Relaxed point defects in GaTe (P-3m1)

Each is one defect in a periodic cell, named by the atoms that it adds and removes. Nearby atoms may have rearranged, and its site needn't be the most stable one. Unless it was free, the lattice is the bulk crystal's, which may come from another functional.

Ga in place of one Te atom (Ga25Te23, charge -3), loosely relaxed in r2SCAN+rVV10:
48
Lattice="8.1875 0 -8.3858 -4.0938 7.0906 -8.3858 4.0938 7.0906 8.3858" pbc="T T T"
Ga 4.081 7.613 -15.34
Te 6.172 8.239 -10.946
Te 2.008 8.256 -10.92
Te 4.121 4.697 -10.81
Ga 4.089 7.113 -9.701
Ga 6.134 10.612 -9.72
Ga -0.028 7.111 -9.606
Ga 6.175 3.544 -9.38
Ga 4.124 7.095 -7.284
Ga 2.037 10.604 -7.279
Ga 6.118 10.663 -7.302
Ga 2.063 3.514 -7.224
Ga -0.029 7.086 -7.19
Ga 8.184 7.075 -7.19
Ga 6.593 3.289 -6.947
Te 8.17 9.493 -6.051
Te 6.15 12.982 -6.054
Te 4.099 2.368 -6.014
Te -2.064 5.909 -5.998
Te 2.084 5.907 -6.044
Te 6.117 5.915 -6.03
Te 0.039 9.463 -6.031
Te 4.112 9.458 -6.046
Ga 8.183 2.353 -5.213
Te 8.187 4.74 -2.577
Te 2.038 8.262 -2.469
Te 6.154 8.269 -2.481
Te 4.085 11.824 -2.49
Te 2.016 1.202 -2.417
Te 0.015 4.691 -2.413
Te 4.048 4.711 -2.411
Te 10.244 8.292 -2.397
Te 0.008 11.861 -2.437
Ga 6.169 3.549 -1.31
Ga 2.051 10.636 -1.25
Ga -0.006 7.055 -1.219
Ga 4.111 7.099 -1.243
Ga 8.216 7.072 -1.224
Ga 6.134 10.641 -1.249
Ga 2.024 3.529 -0.974
Ga 4.056 7.094 1.17
Ga 8.167 7.086 1.195
Ga 2.06 10.672 1.162
Ga 1.607 3.284 1.465
Te 2.057 5.923 2.385
Te 6.106 5.872 2.37
Te 4.098 9.47 2.4
Ga 4.101 7.13 7.382

Ga in place of one Te atom (Ga25Te23, charge -2, atomic moments summing to 0.5 μB), loosely relaxed in r2SCAN+rVV10:
48
Lattice="8.1875 0 -8.3858 -4.0938 7.0906 -8.3858 4.0938 7.0906 8.3858" pbc="T T T"
Ga 4.083 7.325 -15.343
Te 2.032 8.272 -10.949
Te 6.142 8.257 -10.938
Te 4.128 4.7 -10.847
Ga 4.08 7.098 -9.699
Ga 6.15 10.628 -9.709
Ga 0.004 7.115 -9.63
Ga 6.146 3.541 -9.398
Ga 4.095 7.093 -7.279
Ga 2.042 10.612 -7.281
Ga 6.136 10.642 -7.291
Ga 2.049 3.539 -7.243
Ga 0.009 7.102 -7.209
Ga 8.168 7.095 -7.207
Ga 6.332 3.407 -6.942
Te 4.11 9.457 -6.062
Te 4.022 2.342 -5.971
Te -1.996 5.876 -5.989
Te 2.077 5.906 -6.017
Te 6.103 5.96 -6
Te 0.083 9.455 -5.979
Te 8.176 9.484 -6.017
Te 6.107 12.934 -5.995
Ga 8.192 2.36 -5.756
Te 8.19 4.736 -2.555
Te 2.038 8.257 -2.486
Te 6.148 8.273 -2.479
Te 4.083 11.825 -2.487
Te 0.01 11.852 -2.471
Te 2.007 1.198 -2.371
Te 0.002 4.68 -2.369
Te 4.05 4.709 -2.447
Te 10.265 8.294 -2.383
Ga 6.155 3.549 -1.312
Ga 4.102 7.087 -1.255
Ga 2.042 10.632 -1.263
Ga 6.146 10.651 -1.266
Ga -0.014 7.077 -1.242
Ga 8.214 7.085 -1.243
Ga 2.046 3.543 -0.999
Ga 2.045 10.647 1.147
Ga 4.072 7.095 1.154
Ga 8.184 7.081 1.179
Ga 1.852 3.43 1.456
Te 6.12 5.88 2.351
Te 2.056 5.984 2.412
Te 4.097 9.471 2.365
Ga 4.093 7.087 7.363

Te in place of one Ga atom (Ga23Te25, charge +1), relaxed in r2SCAN+rVV10:
48
Lattice="8.1875 0 -8.3858 -4.0938 7.0906 -8.3858 4.0938 7.0906 8.3858" pbc="T T T"
Te 4.056 7.094 -15.302
Te 4.095 4.724 -10.86
Te 2.032 8.266 -10.855
Te 6.136 8.275 -10.884
Ga 6.155 3.591 -9.6
Ga 0.028 7.059 -9.589
Ga 4.101 7.097 -9.643
Ga 6.111 10.601 -9.59
Ga 2.06 3.544 -7.198
Ga 6.116 3.658 -7.183
Ga 0.077 7.067 -7.172
Ga 4.097 7.1 -7.238
Ga 8.195 7.103 -7.219
Ga 6.091 10.516 -7.177
Ga 2.028 10.623 -7.19
Te 4.122 2.365 -5.968
Te -0.019 9.454 -5.969
Te 8.223 9.463 -5.956
Te 2.121 5.9 -5.95
Te 6.139 6.011 -5.948
Te 4.036 9.398 -5.93
Te 8.203 2.76 -5.799
Te 5.806 12.807 -5.835
Te -1.678 5.723 -5.733
Te 0.012 4.718 -2.481
Te 4.102 4.713 -2.494
Te 2.035 8.295 -2.473
Te 6.142 8.281 -2.493
Te 4.089 11.804 -2.466
Te 2.052 1.163 -2.403
Te 8.183 4.728 -2.445
Te 10.202 8.291 -2.413
Te -0.005 11.794 -2.377
Ga 0.002 7.101 -1.25
Ga 4.095 7.091 -1.276
Ga 6.134 3.536 -1.221
Ga 2.066 3.565 -1.24
Ga 8.146 7.091 -1.215
Ga 2.085 10.627 -1.176
Ga 6.154 10.634 -1.23
Ga 4.097 7.084 1.132
Ga 2.084 3.622 1.169
Ga 8.056 7.085 1.199
Ga 2.146 10.585 1.244
Te 2.065 5.959 2.421
Te 6.047 5.884 2.453
Te 4.187 9.38 2.451
Ga 4.067 7.099 7.126

Te in place of one Ga atom (Ga23Te25, charge -1), loosely relaxed in r2SCAN+rVV10:
48
Lattice="8.1875 0 -8.3858 -4.0938 7.0906 -8.3858 4.0938 7.0906 8.3858" pbc="T T T"
Te 4.061 4.719 -10.853
Te 2.003 8.251 -10.809
Te 6.141 8.331 -10.804
Ga 6.142 3.543 -9.668
Ga -0.084 7.081 -9.584
Ga 4.097 7.094 -9.636
Ga 6.148 10.684 -9.482
Te -3.529 7.391 -7.452
Ga 6.077 3.588 -7.255
Ga 2.021 3.54 -7.178
Ga 4.081 7.089 -7.237
Ga 8.17 7.082 -7.187
Ga 2.014 10.591 -7.168
Ga -0.144 7.025 -7.137
Ga 6.098 10.759 -7.05
Te 4.101 2.368 -5.996
Te 2.073 5.925 -6.014
Te 6.113 5.922 -5.981
Te 4.064 9.399 -5.963
Te -0.044 9.421 -5.941
Te 8.133 9.421 -5.917
Te 8.08 2.602 -5.842
Te 5.981 12.912 -5.616
Te -1.757 5.655 -5.544
Te 2.179 1.236 -2.726
Te 10.124 8.308 -2.595
Te 4.092 4.736 -2.458
Te 0.036 4.716 -2.446
Te 8.181 4.706 -2.406
Te 6.166 8.236 -2.395
Te 2.035 8.32 -2.402
Te -0.003 11.792 -2.442
Te 4.035 11.781 -2.413
Ga 2.072 3.47 -1.248
Ga 6.116 3.527 -1.195
Ga -0.001 7.099 -1.211
Ga 4.083 7.093 -1.212
Ga 6.119 10.629 -1.2
Ga 8.235 7.068 -1.13
Ga 2.034 10.675 -1.089
Ga 2.006 3.484 1.183
Ga 4.108 7.049 1.182
Ga 8.292 6.996 1.309
Ga 2.025 10.624 1.337
Te 2.056 5.904 2.377
Te 6.118 5.873 2.41
Te 4.112 9.377 2.429
Ga 4.129 7.235 6.787

Te in place of one Ga atom (Ga23Te25, charge -3), loosely relaxed in r2SCAN+rVV10:
48
Lattice="8.1875 0 -8.3858 -4.0938 7.0906 -8.3858 4.0938 7.0906 8.3858" pbc="T T T"
Te 4.116 4.689 -10.759
Te 2.005 8.251 -10.789
Te 6.145 8.324 -10.793
Ga -0.152 7.065 -9.558
Ga 4.099 7.106 -9.62
Ga 6.205 10.735 -9.575
Ga 6.205 3.495 -9.533
Te -3.442 6.663 -7.883
Ga 4.088 7.098 -7.227
Ga 8.175 7.162 -7.182
Ga 1.995 10.617 -7.166
Ga 6.264 3.482 -7.102
Ga 1.989 3.559 -7.139
Ga -0.329 7.022 -7.121
Ga 6.128 10.86 -7.128
Te 4.103 2.418 -5.969
Te 6.133 5.944 -6
Te 2.047 5.967 -6.043
Te 4.099 9.467 -6.025
Te 8.127 9.539 -5.965
Te -0.021 9.404 -5.94
Te 8.137 2.47 -5.641
Te 6.028 12.976 -5.631
Te -1.68 5.746 -5.265
Te 2.171 1.265 -2.754
Te -0.014 11.629 -2.784
Te 10.127 8.327 -2.607
Te 4.056 4.698 -2.368
Te 8.169 4.763 -2.394
Te 6.164 8.236 -2.363
Te 2.072 8.276 -2.422
Te 4.059 11.787 -2.424
Te 0.086 4.691 -2.33
Ga 6.137 3.527 -1.187
Ga 0.024 7.118 -1.201
Ga 4.088 7.076 -1.166
Ga 6.121 10.63 -1.158
Ga 1.98 10.706 -1.172
Ga 2.06 3.398 -1.097
Ga 8.268 7.096 -1.102
Ga 4.072 7.131 1.224
Ga 1.779 11.099 1.224
Ga 1.902 3.389 1.331
Ga 8.328 7.069 1.332
Te 3.987 9.495 2.341
Te 2.026 5.909 2.368
Te 6.125 5.924 2.385
Ga 4.135 7.03 6.514

Te in place of one Ga atom (Ga23Te25, charge -5), loosely relaxed in r2SCAN+rVV10:
48
Lattice="8.1875 0 -8.3858 -4.0938 7.0906 -8.3858 4.0938 7.0906 8.3858" pbc="T T T"
Te 6.185 8.133 -11.065
Te 4.161 4.681 -10.694
Te 2.095 8.291 -10.717
Ga 6.255 3.423 -9.575
Ga 0 6.99 -9.639
Ga 4.253 7.148 -9.614
Ga 6.593 10.597 -9.452
Te 7.599 13.443 -8.115
Ga 1.936 3.51 -7.188
Ga -0.143 6.957 -7.215
Ga 4.147 7.189 -7.188
Ga 8.081 7.276 -7.21
Ga 6.253 3.455 -7.139
Ga 2.13 10.598 -6.992
Ga 5.64 11.017 -7.004
Te 2.08 5.933 -6.098
Te -0.051 9.37 -6.063
Te 4.079 2.462 -5.97
Te 6.147 5.898 -5.991
Te 7.954 9.629 -5.982
Te 8.155 2.341 -5.787
Te -1.881 5.78 -5.728
Te 3.932 9.274 -5.58
Te 6.008 13.087 -5.141
Te 0.119 11.575 -3.267
Te 10.167 8.294 -2.695
Te 2.202 1.23 -2.638
Te 0.101 4.668 -2.4
Te 8.376 4.662 -2.385
Te 4.099 11.689 -2.449
Te 2.083 8.193 -2.322
Te 4.2 4.64 -2.231
Te 6.351 8.095 -2.216
Ga 1.869 10.7 -1.373
Ga -0.067 7.09 -1.234
Ga 6.17 10.503 -1.193
Ga 2.078 3.45 -1.099
Ga 4.221 7.062 -1.101
Ga 6.393 3.541 -1.028
Ga 8.968 6.709 -0.812
Ga 1.084 11.345 0.848
Ga 1.877 3.471 1.31
Ga 4.118 7.148 1.284
Ga 8.399 7.022 1.549
Te 1.963 5.973 2.329
Te 3.901 9.533 2.259
Te 6.167 5.952 2.501
Ga 4.16 6.841 6.246

Te in place of one Ga atom (Ga23Te25, charge -2, atomic moments summing to 0.6 μB), loosely relaxed in r2SCAN+rVV10:
48
Lattice="8.1875 0 -8.3858 -4.0938 7.0906 -8.3858 4.0938 7.0906 8.3858" pbc="T T T"
Te 6.134 8.297 -10.845
Te 4.12 4.703 -10.749
Te 1.956 8.244 -10.708
Ga 4.106 7.116 -9.608
Ga 6.185 10.697 -9.639
Ga 6.199 3.506 -9.516
Ga -0.174 7.048 -9.509
Te -3.666 6.573 -7.785
Ga 1.996 3.545 -7.156
Ga 4.144 7.12 -7.213
Ga 8.187 7.146 -7.186
Ga 6.118 10.772 -7.197
Ga 6.259 3.499 -7.078
Ga -0.17 6.999 -7.053
Ga 2.021 10.644 -7.147
Te 2.114 5.949 -6.027
Te 6.159 5.949 -5.961
Te 4.109 9.481 -5.985
Te 8.155 9.548 -6.008
Te 4.093 2.419 -5.948
Te 0.016 9.408 -5.926
Te 6.119 13.03 -5.84
Te 8.128 2.487 -5.605
Te -1.657 5.74 -5.322
Te -0.017 11.641 -2.793
Te 2.101 1.241 -2.629
Te 10.092 8.352 -2.613
Te 4.101 11.822 -2.465
Te 8.159 4.76 -2.433
Te 6.137 8.246 -2.425
Te 2.066 8.266 -2.409
Te 0.076 4.684 -2.335
Te 4.041 4.68 -2.34
Ga 6.147 3.554 -1.168
Ga -0.004 7.107 -1.207
Ga 4.102 7.072 -1.171
Ga 8.217 7.102 -1.168
Ga 6.127 10.62 -1.181
Ga 2.01 10.7 -1.243
Ga 2.036 3.428 -1.037
Ga 4.117 7.144 1.225
Ga 1.815 11.07 1.174
Ga 8.257 7.126 1.26
Ga 1.915 3.409 1.391
Te 4 9.499 2.344
Te 2.055 5.929 2.374
Te 6.162 5.94 2.433
Ga 4.026 7.014 6.563

Te in place of one Ga atom (Ga23Te25, charge -4, atomic moments summing to 0.6 μB), loosely relaxed in r2SCAN+rVV10:
48
Lattice="8.1875 0 -8.3858 -4.0938 7.0906 -8.3858 4.0938 7.0906 8.3858" pbc="T T T"
Te 6.185 8.219 -10.914
Te 4.169 4.679 -10.728
Te 2.079 8.269 -10.74
Ga 6.254 3.429 -9.578
Ga -0.014 6.998 -9.619
Ga 4.204 7.11 -9.605
Ga 6.414 10.688 -9.492
Te 7.627 13.533 -8.1
Ga 1.957 3.495 -7.175
Ga -0.138 6.951 -7.187
Ga 4.12 7.112 -7.196
Ga 8.136 7.193 -7.197
Ga 6.265 3.427 -7.138
Ga 2.073 10.594 -7.069
Ga 5.85 10.801 -6.993
Te 2.073 5.91 -6.054
Te 4.097 2.428 -5.953
Te 6.148 5.884 -6.001
Te -0.034 9.361 -6.049
Te 8.069 9.572 -5.984
Te 8.165 2.366 -5.742
Te -1.879 5.837 -5.653
Te 3.961 9.303 -5.724
Te 5.964 12.922 -5.301
Te 0.067 11.577 -3.1
Te 2.226 1.244 -2.661
Te 10.174 8.31 -2.721
Te 0.09 4.685 -2.409
Te 8.323 4.711 -2.384
Te 4.101 11.701 -2.434
Te 4.156 4.67 -2.286
Te 2.095 8.24 -2.326
Te 6.339 8.127 -2.246
Ga 1.923 10.712 -1.291
Ga -0.015 7.082 -1.215
Ga 6.184 10.521 -1.187
Ga 2.066 3.46 -1.112
Ga 6.308 3.555 -1.1
Ga 4.223 7.083 -1.124
Ga 8.958 6.793 -0.834
Ga 1.133 11.418 0.903
Ga 1.891 3.442 1.307
Ga 4.091 7.15 1.262
Ga 8.323 7.018 1.518
Te 3.918 9.531 2.262
Te 1.994 5.929 2.356
Te 6.117 5.912 2.481
Ga 4.178 6.912 6.268
